Relaxed structures: amorphous Sb46Ge24Se30

A learned potential made each cell by melting and quenching, and DFT then relaxed it at 0 K.

A cell of the glass, with its volume free (24 Ge, 46 Sb and 30 Se atoms), relaxed in r2SCAN+rVV10:
100
Lattice="14.2067 0 0 0 14.2067 0 0 0 14.2067" pbc="T T T"
Sb 1.556 5.605 0.014
Se 4.293 9.771 0.34
Se 10.728 11.625 0.409
Sb 5.229 5.593 0.67
Se 0.05 12.869 0.768
Ge 10.27 5.211 1.052
Se 9.124 1.152 1.37
Sb 1.234 10.435 1.415
Sb 13.098 2.123 1.568
Ge 4.212 7.812 1.737
Sb 11.579 7.526 1.784
Sb 6.495 12.73 1.838
Sb 2.837 1.031 1.933
Sb 5.735 1.339 2.065
Sb 13.914 4.797 2.106
Se 1.856 7.5 2.084
Ge 12.373 12.216 2.393
Se 7.008 5.251 2.622
Sb 10.448 2.968 2.65
Sb 9.413 9.206 2.742
Se 13.307 9.982 2.85
Sb 8.946 13.366 3.207
Sb 2.547 12.731 3.337
Se 1.808 4.27 3.614
Se 5.253 8.608 3.713
Se 13.738 1.13 3.959
Ge 5.72 3.548 3.995
Sb 7.587 7.439 4.269
Sb 5.222 11.949 4.321
Ge 12.05 7.313 4.481
Se 10.523 5.449 4.842
Se 7.874 2.907 5.146
Ge 0.785 2.844 5.193
Se 5.399 0.136 5.276
Ge 7.76 0.455 5.341
Sb 10.809 9.686 5.291
Sb 0.493 12.556 5.417
Sb 8.186 11.145 5.629
Sb 11.36 1.917 5.751
Ge 4.647 5.089 5.761
Se 1.777 10.281 5.797
Ge 14.205 6.835 5.943
Sb 2.812 7.059 5.919
Se 2.697 1.68 6.047
Se 11.533 13.762 6.627
Ge 13.377 3.14 7.034
Sb 6.876 5.818 6.968
Ge 0.057 9.111 7.004
Ge 10.667 5.569 7.235
Ge 3.919 3.361 7.345
Sb 6.868 9.163 7.306
Sb 9.657 8.031 7.608
Se 4.496 11.273 7.638
Sb 8.606 13.28 7.557
Ge 13.118 5.491 7.772
Sb 12.34 10.775 7.846
Sb 1.637 13.681 7.897
Sb 9.634 3.237 8.022
Se 5.681 2.013 8.176
Ge 2.7 6.744 8.55
Ge 14.171 1.449 8.671
Sb 6.118 12.81 9.149
Sb 7.014 3.998 9.264
Ge 2.776 4.382 9.287
Se 11.533 8.702 9.317
Ge 3.434 9.839 9.253
Se 4.708 7.768 9.496
Sb 1.044 8.615 9.458
Sb 12.114 0.03 9.735
Sb 14.107 12.079 9.78
Se 8.238 6.882 9.963
Ge 0.854 3.157 10.232
Ge 13.376 4.951 10.233
Sb 7.407 10.451 10.194
Se 3.479 0.731 10.488
Sb 11.03 3.573 10.511
Se 8.415 0.688 10.597
Sb 10.087 11.38 10.731
Se 4.448 4.576 11.028
Se 3.615 11.029 11.318
Sb 10.219 6.2 11.392
Ge 3.846 2.51 12.117
Sb 1.69 14.062 12.173
Se 12.475 0.512 12.376
Ge 9.603 1.979 12.401
Sb 2.867 8.82 12.533
Sb 13.371 6.466 12.602
Sb 9.017 13.27 12.632
Se 7.528 3.447 12.721
Sb 1.293 2.698 12.838
Sb 6.594 7.142 12.818
Sb 6.628 11.657 12.776
Sb 10.502 9.522 12.987
Ge 12.784 12.32 12.95
Se 0.462 9.523 13.213
Sb 5.758 1.112 13.36
Ge 8.602 5.49 13.411
Se 12.051 4.387 13.722
Se 3.591 13.691 14.084
Sb 7.831 9.385 14.154

A cell of the glass, with its volume free (24 Ge, 46 Sb and 30 Se atoms), relaxed in r2SCAN+rVV10:
100
Lattice="14.4426 0 0 0 14.4426 0 0 0 14.4426" pbc="T T T"
Sb 4.956 4.987 0.094
Sb 2.499 13.854 0.095
Ge 9.357 2.462 0.285
Se 13.056 1.446 0.643
Se 12.319 5.11 0.775
Ge 3.992 8.419 0.875
Ge 10.862 8.56 0.854
Se 9.492 0.17 1.016
Sb 3.468 1.955 1.028
Sb 13.536 8.261 1.241
Sb 14.277 3.589 1.52
Sb 10.673 11.223 1.507
Sb 2.66 10.63 1.564
Sb 6.042 0.901 1.684
Sb 9.474 6.379 1.793
Sb 7.558 3.332 2.186
Se 13.332 10.678 2.222
Se 2.092 6.112 2.737
Sb 5.171 11.152 2.911
Sb 4.561 7.012 3.063
Sb 0.71 13.989 3.064
Sb 7.708 8.223 3.188
Sb 12.314 13.661 3.322
Ge 13.506 3.056 4.012
Se 9.548 9.905 4.05
Sb 1.511 9.729 4.084
Ge 5.621 0.336 4.257
Sb 9.059 1.872 4.3
Sb 10.556 5.723 4.388
Sb 11.665 8.326 4.504
Ge 4.108 9.235 4.503
Sb 8.08 13.558 4.518
Ge 11.698 1.502 4.618
Ge 4.16 12.839 4.683
Sb 3.106 2.689 4.775
Ge 1.714 12.304 4.839
Ge 0.735 1.468 4.859
Ge 1.876 5.058 4.877
Sb 6.265 4.761 5.032
Se 13.939 5.016 5.295
Sb 8.152 6.817 5.67
Sb 12.272 12.278 5.862
Se 2.811 6.637 6.377
Sb 8.141 3.289 6.659
Sb 6.036 1.351 6.751
Ge 5.153 12.1 6.805
Ge 4.789 9.616 6.855
Sb 11.746 0.44 7.082
Sb 0.435 12.479 7.172
Sb 11.744 9.127 7.301
Sb 7.507 13.311 7.348
Sb 0.156 0.878 7.406
Sb 4.813 5.392 7.502
Sb 3.6 2.676 7.593
Se 14.15 7.12 7.749
Se 9.454 10.418 7.75
Se 6.439 8.305 7.783
Se 11.934 3.786 7.907
Se 2.789 9.49 8.302
Se 3.671 13.193 8.384
Se 10.449 7.264 8.683
Ge 12.397 5.973 8.823
Se 8.933 1.607 9.59
Ge 3.678 11.192 9.69
Ge 10.955 2.839 9.892
Ge 10.331 10.839 9.924
Ge 0.792 7.543 10.046
Se 10.477 13.216 9.962
Se 6.193 4.311 10.103
Se 2.572 5.764 10.051
Sb 0.752 3.912 10.167
Se 12.684 10.167 10.164
Se 6.074 11.068 10.159
Se 2.285 0.592 10.655
Sb 6.91 6.813 10.778
Ge 12.801 13.419 10.774
Se 12.63 1.549 11
Se 13.375 5.72 11.019
Ge 8.064 3.247 11.117
Se 10.042 4.588 11.342
Sb 6.169 13.379 11.443
Sb 4.55 8.269 11.66
Se 2.516 11.381 11.707
Sb 8.651 9.743 11.778
Ge 3.523 13.58 12.073
Ge 12.493 10.101 12.546
Sb 0.579 0.777 12.791
Sb 4.124 2.86 12.797
Se 10.748 8.351 12.821
Sb 9.919 13.886 12.915
Sb 1.31 3.55 12.96
Se 7.423 2.224 13.154
Se 14.4 8.887 13.285
Sb 2.945 6.751 13.523
Ge 11.722 3.174 13.647
Sb 7.314 6.24 13.611
Sb 12.37 12.509 13.685
Ge 8.71 11.647 13.753
Se 6.375 12.434 13.832
Sb 6.243 8.942 13.946

A cell of the glass, with its volume free (24 Ge, 46 Sb and 30 Se atoms), relaxed in r2SCAN+rVV10:
100
Lattice="14.3161 0 0 0 14.3161 0 0 0 14.3161" pbc="T T T"
Se 12.221 2.577 0.021
Sb 8.617 5.459 0.528
Se 1.134 6.582 0.537
Se 8.077 11.524 0.691
Se 4.382 12.877 0.727
Ge 8.401 8.183 0.881
Se 1.531 1.186 1.099
Se 12.948 9.639 1.145
Sb 4.297 4.029 1.253
Se 11.923 5.982 1.628
Sb 5.384 10.606 1.581
Se 9.413 1.336 1.806
Sb 13.459 3.876 1.915
Ge 13.728 7.525 1.928
Sb 5.396 1.579 2.273
Sb 3.568 6.577 2.301
Se 13.01 13.57 2.278
Se 2.957 9.601 2.429
Sb 9.394 13.067 2.413
Sb 1.265 11.572 2.808
Ge 7.927 4.741 2.968
Ge 9.092 7.918 3.284
Ge 5.835 5.888 3.646
Se 6.664 8.183 3.565
Sb 7.817 2.214 3.732
Se 7.296 13.482 3.917
Sb 11.707 3.009 4.014
Ge 5.465 11.889 4.103
Sb 3.183 13.49 4.075
Ge 13.064 0.695 4.224
Se 10.151 9.865 4.185
Ge 0.06 7.575 4.346
Sb 2.456 2.358 4.369
Sb 1.862 5.5 4.411
Se 9.458 5.843 4.47
Sb 0.351 10.083 5.24
Se 11.316 13.644 5.27
Ge 0.723 0.824 5.855
Sb 13.587 4.305 5.862
Sb 12.315 6.916 5.987
Sb 5.861 4.935 6.197
Sb 3.089 9.722 6.169
Sb 6.251 10.41 6.247
Ge 4.298 2.756 6.3
Se 5.589 0.654 6.379
Sb 2.042 12.742 6.585
Sb 3.388 6.359 6.761
Sb 10.133 9.673 6.795
Sb 8.527 12.102 6.866
Ge 11.097 0.731 7.189
Se 9.304 2.299 7.223
Sb 7.961 7.862 7.45
Sb 13.349 2.055 7.68
Sb 13.095 10.493 7.845
Sb 3.944 14.162 8.241
Sb 13.843 7.718 8.338
Sb 1.536 4.693 8.416
Ge 3.134 2.497 8.48
Sb 9.855 6.021 8.644
Sb 5.256 11.303 8.842
Sb 7.528 1.393 8.943
Se 11.058 13.351 8.85
Sb 2.899 9.378 9.015
Sb 6.534 4.136 9.373
Se 4.835 7.561 9.415
Se 7.832 12.427 9.363
Ge 6.728 9.122 9.52
Se 0.54 11.706 9.587
Ge 11.646 7.563 9.947
Se 10.846 9.913 10.061
Se 12.128 4.183 10.282
Ge 12.829 1.938 10.354
Ge 4.345 3.256 10.568
Ge 10.942 0.334 10.847
Sb 2.75 5.397 10.947
Sb 8.241 5.828 10.998
Se 8.991 1.682 11.148
Se 0.624 1.643 11.447
Se 3.626 14.031 11.44
Se 0.712 8.423 11.697
Ge 0.013 10.65 11.676
Sb 8.083 9.27 11.926
Se 4.105 10.458 11.893
Ge 11.851 10.693 12.115
Sb 7.968 12.188 12.323
Sb 10.371 4.457 12.396
Sb 12.285 6.66 12.445
Sb 0.696 4.074 12.525
Ge 4.378 1.715 12.555
Sb 10.709 12.981 12.919
Ge 3.283 12.336 13.037
Ge 5.688 9.272 13.372
Sb 6.277 4.458 13.503
Se 4.379 7.276 13.469
Se 0.965 11.888 13.539
Ge 2.222 8.71 13.802
Ge 2.585 2.765 13.917
Sb 11.02 8.813 13.867
Sb 6.704 1.536 13.96
Sb 13.669 0.401 14.241

A cell of the glass, with its volume free (24 Ge, 46 Sb and 30 Se atoms), relaxed in r2SCAN+rVV10:
100
Lattice="14.3247 0 0 0 14.3247 0 0 0 14.3247" pbc="T T T"
Se 1.694 6.744 0.059
Ge 10.595 10.905 0.291
Sb 7.887 0.87 0.367
Se 4.685 9.598 0.533
Sb 10.676 1.719 0.818
Se 8.19 11.247 0.783
Ge 14.137 8.092 0.94
Se 2.494 13.52 1.089
Sb 5.103 5.433 1.215
Se 10.358 8.077 1.346
Ge 3.516 7.539 1.384
Ge 1.097 1.14 1.456
Se 2.324 3.184 1.624
Se 7.127 6.896 1.809
Se 13.525 12.721 1.952
Se 0.834 9.933 2.091
Sb 12.505 4.359 2.208
Ge 7.964 13.209 2.175
Se 10.003 3.753 2.34
Ge 11.38 11.788 2.58
Sb 12.273 7.179 2.896
Sb 5.785 10.213 3.068
Ge 2.343 8.592 3.283
Se 5.069 0.423 3.413
Sb 13.74 0.955 3.548
Sb 10.141 14.02 3.463
Ge 2.492 2.836 4.025
Ge 6.343 12.738 4.011
Sb 6.422 4.026 4.069
Se 9.781 6.632 4.336
Se 3.487 10.4 4.343
Sb 12.134 10.142 4.635
Sb 1.141 13.161 4.607
Se 1.356 6.966 4.682
Sb 9.298 9.46 4.68
Ge 3.146 0.606 4.801
Se 0.345 3.095 4.951
Se 3.998 4.417 5.005
Sb 5.165 7.557 5.388
Sb 7.338 1.676 5.516
Sb 9.097 12.386 5.65
Se 11.376 1.749 5.985
Sb 11.622 5.835 6.039
Sb 7.329 5.833 6.125
Sb 11.899 12.41 6.399
Sb 6.243 9.956 6.608
Sb 1.345 8.531 6.868
Ge 9.366 2.423 7.115
Se 0.778 13.66 7.1
Sb 3.112 0.729 7.532
Se 5.752 2.072 7.514
Sb 8.78 8.896 7.471
Ge 3.734 7.585 7.652
Sb 12.053 8.119 7.695
Ge 10.218 4.572 7.933
Sb 14.309 6.219 7.912
Sb 13.035 1.569 8
Sb 7.54 13.142 8.01
Sb 1.922 3.41 8.447
Se 3.505 11.634 8.36
Sb 6.342 4.523 8.565
Ge 3.828 5.401 8.891
Ge 9.064 0.847 8.991
Ge 8.996 11.112 9.036
Sb 4.927 9.528 9.138
Se 12.13 3.76 9.225
Sb 11.62 11.627 9.183
Se 0.388 9.862 9.657
Sb 11.454 0.077 9.937
Ge 9.573 5.693 10.025
Sb 7.312 7.111 10.02
Ge 11.536 7.221 10.189
Ge 2.025 11.507 10.218
Sb 5.034 14.254 10.248
Se 0.85 13.553 10.596
Sb 13.927 6.093 10.806
Se 1.76 2.791 11.001
Ge 8.105 1.848 11.089
Se 3.52 6.263 11.15
Sb 8.012 9.742 11.163
Ge 2.668 0.6 11.365
Sb 5.614 2.644 11.382
Ge 9.425 3.909 11.726
Sb 1.142 8.409 11.763
Sb 10.746 9.156 11.926
Se 3.097 10.788 12.17
Sb 8.202 13.766 12.321
Sb 5.906 5.968 12.451
Sb 5.363 12.546 12.515
Sb 11.669 2.864 12.593
Se 13.505 9.366 13.279
Se 11.123 13.043 13.303
Ge 3.799 0.117 13.613
Se 8.613 5.284 13.575
Ge 10.547 6.911 13.577
Se 14.209 1.246 13.737
Sb 13.734 12.926 13.683
Sb 12.696 5.264 13.752
Sb 6.89 8.368 13.993
Sb 5.335 2.229 14.267

A cell of the glass, with its volume free (24 Ge, 46 Sb and 30 Se atoms), relaxed in r2SCAN+rVV10:
100
Lattice="14.3621 0 0 0 14.3621 0 0 0 14.3621" pbc="T T T"
Sb 6.247 13.536 0.16
Sb 12.217 4.011 0.416
Sb 8.526 7.186 0.658
Sb 9.96 2.268 1.135
Sb 12.424 8.588 1.089
Sb 14.095 0.007 1.378
Sb 3.557 13.418 1.391
Sb 3.205 5.628 1.453
Se 1.374 7.448 1.474
Sb 9.659 9.707 1.521
Se 1.126 2.196 1.707
Sb 11.099 6.141 1.902
Sb 4.153 10.618 2.048
Se 0.789 10.966 2.141
Se 4.892 7.378 2.317
Sb 6.893 11.133 2.538
Ge 11.938 1.177 2.626
Ge 6.786 5.802 2.554
Sb 8.651 13.902 2.564
Se 5.147 2.003 2.843
Ge 2.062 9.128 3.284
Sb 8.965 3.746 3.396
Sb 12.999 11.439 3.513
Ge 7.361 1.57 3.807
Sb 13.151 5.801 3.938
Se 2.338 4.657 4.056
Se 10.685 14.152 4.172
Sb 13.112 2.935 4.308
Se 8.064 7.085 4.256
Se 12.306 9.046 4.273
Ge 7.092 9.282 4.412
Se 1.86 13.997 4.394
Ge 3.983 3.003 4.691
Ge 2.22 11.559 5.089
Se 5.45 12.67 5.099
Sb 10.567 3.032 5.644
Se 5.008 8.777 5.569
Se 8.827 10.475 5.645
Se 5.509 4.573 5.797
Se 14.145 11.615 5.902
Ge 11.417 5.591 5.997
Ge 3.215 6.18 5.979
Sb 2.674 1.208 6.24
Ge 6.961 1.228 6.23
Se 0.79 7.809 6.404
Ge 7.316 12.108 6.463
Ge 13.165 9.372 6.625
Sb 10.071 7.827 6.765
Ge 4.944 14.339 6.882
Se 12.829 0.423 7.137
Se 8.536 14.04 7.197
Sb 14.359 2.578 7.334
Ge 6.667 3.246 7.545
Ge 4.525 10.033 7.516
Se 2.768 11.649 7.514
Se 2.325 4.768 7.881
Se 8.733 4.322 8.04
Se 12.752 4.975 7.964
Ge 0.487 6.268 8.166
Sb 7.783 6.711 8.234
Se 6.474 11.057 8.488
Sb 11.179 1.472 8.867
Se 3.743 8.33 8.973
Sb 10.025 11.359 9.228
Sb 11.28 8.711 9.349
Sb 4.715 13.824 9.543
Ge 5.733 2.947 9.789
Sb 3.257 1.954 9.966
Sb 13.603 2.516 10.238
Sb 7.172 0.74 10.4
Se 0.369 6.885 10.43
Ge 9.026 7.625 10.436
Sb 2.86 10.219 10.54
Se 0.269 10.6 10.498
Sb 11.476 13.536 10.558
Sb 14.284 14.109 10.987
Ge 1.457 4.732 11.064
Sb 6.948 9.192 11.079
Sb 6.387 5.121 11.208
Se 9.59 2.837 11.719
Sb 8.516 11.558 11.657
Sb 11.423 4.691 12.09
Sb 5.049 12.025 12.316
Sb 3.867 5.222 12.537
Ge 9.854 6.775 12.641
Sb 11.942 8.503 12.604
Sb 3.723 2.251 12.799
Sb 2.463 8.537 12.821
Ge 6.309 1.331 12.888
Sb 0.596 10.75 13.139
Sb 2.482 13.089 13.068
Sb 13.099 1.149 13.23
Sb 10.328 14.269 13.172
Sb 7.711 3.608 13.369
Se 0.693 4.972 13.443
Ge 10.272 10.449 13.398
Se 6.335 8.268 13.469
Ge 1.055 2.58 13.675
Ge 4.5 9.901 13.878
Se 11.698 12.266 14.183

A cell of the glass, with its volume free (24 Ge, 46 Sb and 30 Se atoms), relaxed in r2SCAN+rVV10:
100
Lattice="14.298 0 0 0 14.298 0 0 0 14.298" pbc="T T T"
Sb 4.468 8.326 0.037
Se 6.518 14.135 0.175
Se 2.72 0.782 0.54
Sb 14.074 6.182 0.722
Ge 8.379 9.71 0.777
Se 1.684 4.411 0.852
Sb 13.431 10.167 0.935
Sb 10.78 8.412 1.11
Se 7.707 6.121 1.331
Ge 10.717 13.667 1.424
Sb 4.733 10.773 1.516
Se 5.483 3.419 1.724
Sb 1.061 13.455 1.767
Sb 10.16 5.598 1.868
Ge 3.974 1.679 2.316
Se 1.254 7.673 2.432
Sb 13.184 2.578 2.493
Sb 8.933 1.137 2.576
Ge 7.095 10.394 2.91
Sb 12.488 12.074 2.885
Ge 6.95 7.8 2.996
Ge 2.686 11.714 3.131
Se 5.444 0.093 3.273
Ge 1.931 5.106 3.258
Sb 4.655 6.496 3.545
Sb 10.439 10.033 3.597
Ge 0.603 0.922 3.789
Se 13.653 4.757 3.907
Se 2.518 2.435 4.086
Sb 8.752 13 4.131
Sb 10.995 2.191 4.288
Sb 7.56 3.604 4.455
Ge 0.158 8.482 4.5
Sb 9.845 5.354 4.736
Se 3.948 8.727 4.743
Ge 3.896 13.188 4.708
Se 8.438 7.615 4.902
Sb 0.959 11.036 5.135
Sb 11.911 8.317 5.347
Sb 11.279 13.823 5.436
Se 5.552 11.601 5.707
Sb 6.06 5.656 5.898
Ge 7.101 13.349 6.193
Sb 0.249 14.095 6.268
Sb 0.453 4.514 6.438
Se 0.932 7.09 6.393
Ge 2.969 0.22 6.75
Ge 8.05 2.257 6.753
Sb 12.379 10.824 6.764
Se 6.002 0.998 6.997
Se 4.3 4.056 7.13
Sb 3.722 8.091 7.283
Ge 9.901 0.593 7.498
Sb 12.091 4.094 7.532
Ge 2.245 10.419 7.468
Sb 9.563 10.434 7.476
Ge 13.418 1.772 7.968
Se 6.107 8.944 8.165
Se 8.532 12.868 8.177
Se 8.041 4.069 8.321
Sb 3.808 12.399 8.334
Sb 12.346 7.495 8.71
Ge 5.741 4.518 8.976
Sb 14.29 10.17 8.976
Se 3.092 1.654 9.287
Ge 11.491 1.021 9.418
Sb 0.024 13.025 9.428
Se 1.205 4.86 9.469
Sb 9.63 6.843 9.554
Ge 0.846 2.447 9.654
Ge 13.141 5.247 9.744
Se 11.763 12.985 9.942
Sb 6.209 7.075 9.975
Sb 9.358 9.621 10.282
Se 6.843 1.034 10.603
Se 3.692 7.28 10.675
Sb 10.309 3.009 10.902
Sb 3.368 13.855 10.855
Ge 5.739 3.133 11.05
Sb 11.965 8.939 11.37
Sb 6.16 10.942 11.419
Se 8.853 12.752 11.838
Se 0.131 1.896 11.865
Ge 4.017 9.381 11.865
Se 1.901 10.541 11.86
Sb 0.796 13.659 12.124
Se 3.689 2.995 12.243
Sb 12.349 4.606 12.203
Sb 10.314 6.704 12.369
Se 7.027 4.454 12.571
Ge 7.898 0.49 12.678
Se 0.416 7.56 12.95
Sb 7.172 8.662 12.898
Sb 12.423 11.453 12.934
Sb 4.746 12.524 13.427
Sb 9.706 2.277 13.612
Sb 4.656 4.755 13.889
Se 11.79 0.677 13.996
Sb 9.815 11.755 14.038
Ge 1.646 9.405 14.099
